Relaxed surfaces of HfN2Zn (P3m1)

Miller indices refer to the conventional cell with roughly a = 3.3 Å, c = 5.3 Å. A slab's termination, or an adsorbate's site, needn't be the most stable one. Unless it was free, the lattice is the bulk crystal's, which may come from another functional.

A (01-12) slab (7 Hf, 14 N and 7 Zn atoms), relaxed in r2SCAN with the first 12 atoms held:
28
Lattice="3.246 0 0 0 7.7134 0 0 0 27.0649" pbc="T T F"
N 1.623 5.467 11.349
Hf 0 4.115 11.42
N 1.623 2.511 11.759
Zn 0 1.125 11.867
Hf 1.623 6.164 13.345
N 0 7.516 13.274
N 0 4.56 13.684
Zn 1.623 3.174 13.791
N 1.623 1.852 15.198
Hf 0 0.5 15.269
N 1.623 6.609 15.608
Zn 0 5.223 15.716
N 1.623 1.279 7.538
Hf 0 0.026 7.751
N 1.623 6.128 7.957
Zn 0 4.965 8.218
Hf 1.623 2.134 9.389
N 0 3.461 9.395
N 0 0.477 9.817
Zn 1.623 6.82 9.993
N 0 3.926 17.137
Hf 1.623 2.567 17.171
N 0 0.951 17.537
Zn 1.623 7.267 17.744
Hf 0 4.664 19.082
N 1.623 5.878 19.053
N 1.623 2.933 19.446
Zn 0 1.793 19.453

A (11-20) slab (7 Hf, 14 N and 7 Zn atoms), relaxed in r2SCAN:
28
Lattice="5.2808 0 0 0 5.6222 0 0 0 24.7379" pbc="T T F"
Zn 2.555 3.001 7.332
N 0.987 3.958 7.43
N 3.941 1.791 7.602
Hf 5.169 0.054 7.691
Hf 0.01 2.919 8.986
N 1.015 1.011 9.061
Zn 2.941 0.912 9.215
N 4.074 4.768 9.161
N 1.063 3.802 10.719
Hf 0.121 0.058 10.781
N 4.013 1.939 10.764
Zn 2.987 3.755 10.764
N 1.101 1.011 12.369
Zn 3.028 1.016 12.369
Hf 0.104 2.878 12.369
N 4.06 4.76 12.369
Hf 0.121 0.058 13.957
N 4.013 1.939 13.974
N 1.063 3.802 14.019
Zn 2.987 3.755 13.974
Zn 2.941 0.912 15.523
N 4.074 4.768 15.577
N 1.015 1.011 15.677
Hf 0.01 2.919 15.752
Hf 5.169 0.054 17.047
N 3.941 1.791 17.136
N 0.987 3.958 17.308
Zn 2.555 3.001 17.406

A (01-11) slab (6 Hf, 12 N and 6 Zn atoms), relaxed in r2SCAN with the first 8 atoms held:
24
Lattice="3.246 0 0 -1.623 5.9824 0 0 0 28.3142" pbc="T T F"
Zn 1.623 5.671 12.463
N 1.623 1.036 12.807
Hf 0 2.664 13.002
N 1.623 3.967 13.37
Zn 1.623 1.01 14.944
N 0 2.357 15.289
Hf 1.623 3.985 15.484
N 0 5.288 15.851
Zn 1.623 3.057 7.771
N 0 4.317 7.877
Hf 1.623 5.849 8.187
N 1.623 1.217 8.287
Zn 0 4.31 10.028
N 1.623 5.651 10.253
Hf 1.623 1.329 10.585
N 0 2.585 10.801
Zn 0 2.326 17.591
N 1.623 3.639 17.636
Hf 0 5.191 18.072
N 0 0.571 18.355
N 0 4.974 20.253
Hf 0 0.699 20.435
Zn 1.623 3.72 20.495
N 1.623 1.873 20.814

A (01-13) slab (7 Hf, 14 N and 7 Zn atoms), relaxed in r2SCAN with the first 10 atoms held:
28
Lattice="3.246 0 0 -1.623 9.9502 0 0 0 25.2992" pbc="T T F"
Hf 0 4.778 10.815
N 1.623 3.27 11.458
Zn 0 1.931 11.832
N 0 8.474 11.976
Hf 1.623 7.161 12.307
N 0 5.653 12.95
Zn 1.623 4.313 13.323
N 0 0.906 13.468
Hf 0 9.543 13.799
N 1.623 8.035 14.442
N 1.623 1.227 7.584
Hf 0 0.076 8.053
N 0 8.448 8.583
Zn 1.623 7.358 9.039
N 0 3.79 9.051
Hf 1.623 2.556 9.155
N 0 0.898 10.012
Zn 0 9.585 10.375
N 1.623 6.139 10.54
Zn 0 6.604 14.826
N 1.623 3.302 14.999
Hf 0 2.032 15.24
N 1.623 0.398 16.076
Zn 1.623 9.115 16.128
N 0 5.615 16.486
Hf 1.623 4.435 16.76
N 0 2.804 17.443
Zn 1.623 1.705 17.676

A (01-11) slab (24 Hf, 48 N and 24 Zn atoms), relaxed in r2SCAN with the first 44 atoms held:
96
Lattice="6.1986 0 0 -2.7991 12.5309 0 0 0 29.8885" pbc="T T F"
Zn 5.898 0.081 12.463
Zn 0.55 3.214 12.463
Zn 1.399 6.347 12.463
Zn 2.249 9.48 12.463
N 1.425 1.295 12.807
N 2.275 4.428 12.807
N 3.125 7.561 12.807
N -2.224 10.693 12.807
Hf 3.421 2.435 13.002
Hf 4.271 5.568 13.002
Hf -1.078 8.701 13.002
Hf -0.228 11.833 13.002
N 4.254 0.528 13.37
N 5.104 3.66 13.37
N -0.245 6.793 13.37
N 0.605 9.926 13.37
Zn 1.399 1.302 14.944
Zn 2.249 4.435 14.944
Zn 3.099 7.567 14.944
Zn -2.249 10.7 14.944
N 3.125 2.516 15.289
N 3.975 5.648 15.289
N -1.374 8.781 15.289
N -0.524 11.914 15.289
Hf 4.271 0.523 15.484
Hf 5.121 3.656 15.484
Hf -0.228 6.789 15.484
Hf 0.622 9.921 15.484
N -0.245 1.748 15.851
N 0.605 4.881 15.851
N 1.455 8.014 15.851
N 2.305 11.146 15.851
Zn 3.099 2.522 17.426
Zn 3.949 5.655 17.426
Zn -1.4 8.788 17.426
Zn -0.55 11.921 17.426
N 3.975 0.603 17.77
N 4.824 3.736 17.77
N -0.524 6.869 17.77
N 0.326 10.002 17.77
Hf -0.228 1.744 17.965
Hf 0.622 4.876 17.965
Hf 1.472 8.009 17.965
Hf 2.321 11.142 17.965
Zn 4.349 3.901 7.811
Zn -1.009 7.145 7.817
N 5.168 2.115 7.928
N -0.222 5.14 7.891
N 0.677 8.153 7.906
N 1.4 11.354 7.978
Zn -0.426 11.817 7.989
Hf 5.817 0.136 8.229
Hf 0.837 3.084 8.195
Hf 1.637 6.276 8.198
Hf 2.332 9.466 8.171
N 3.399 7.498 8.348
N -2.084 10.751 8.349
N 1.604 1.151 8.383
N 2.583 4.352 8.36
Zn 5.029 2.076 10.022
Zn -0.283 5.134 9.998
Zn 0.522 8.273 9.977
Zn 1.399 11.361 10.113
N 5.844 0.118 10.338
N 0.618 3.218 10.292
N 1.454 6.328 10.296
N 2.261 9.458 10.289
Hf -1.923 10.604 10.449
Hf 1.741 1.199 10.499
Hf 2.624 4.337 10.524
Hf 3.463 7.476 10.5
N -0.287 11.831 10.849
N 3.386 2.439 10.876
N 4.273 5.577 10.863
N -1.106 8.719 10.851
N 1.479 2.973 18.322
N 3.162 9.223 18.342
N -2.167 12.354 18.302
N 2.306 6.107 18.362
Zn 0.38 10.386 19.954
Zn 4.719 3.309 20.105
N 5.808 1.721 20.208
N 1.243 8.14 20.25
N 2.139 11.225 20.206
Zn 4.077 0.563 20.304
N 0.418 4.861 20.31
Hf 1.612 2.939 20.384
Hf 2.212 6.113 20.422
Hf 3.117 9.264 20.404
Hf -2.038 12.335 20.371
N 3.228 4.307 20.72
N 2.317 1.056 20.781
Zn -1.232 5.7 20.792
N -1.334 10.335 20.76
Zn -0.554 8.243 20.855
N 3.949 7.332 20.955
